Relaxed crystal structures

Mo5GeB2 (I4/mcm), relaxed in LDA:
{"group": "I4/mcm", "cell": {"a": 6.014, "c": 10.995}, "sites": [["Mo", "4c", 0, 0, 0], ["Mo", "16l", 0.1601, 0.6601, 0.1376], ["Ge", "4a", 0, 0, 0.25], ["B", "8h", 0.374, 0.874, 0]]}

NbMo3B4 (Amm2), relaxed in r2SCAN:
{"group": "Amm2", "cell": {"a": 6.194, "b": 3.188, "c": 8.559}, "sites": [["Nb", "2a", 0, 0, 0], ["Mo", "2b", 0.5, 0, 0.0022], ["Mo", "4c", 0.2533, 0, 0.2909], ["B", "2a", 0, 0, 0.7061], ["B", "2b", 0.5, 0, 0.7066], ["B", "4c", 0.2522, 0, 0.5882]]}

Mo2B (Cmcm), relaxed in r2SCAN:
{"group": "Cmcm", "cell": {"a": 3.163, "b": 14.72, "c": 3.13}, "sites": [["Mo", "4c", 0, 0.0834, 0.25], ["Mo", "4c", 0, 0.2983, 0.25], ["B", "4c", 0, 0.4661, 0.25]]}
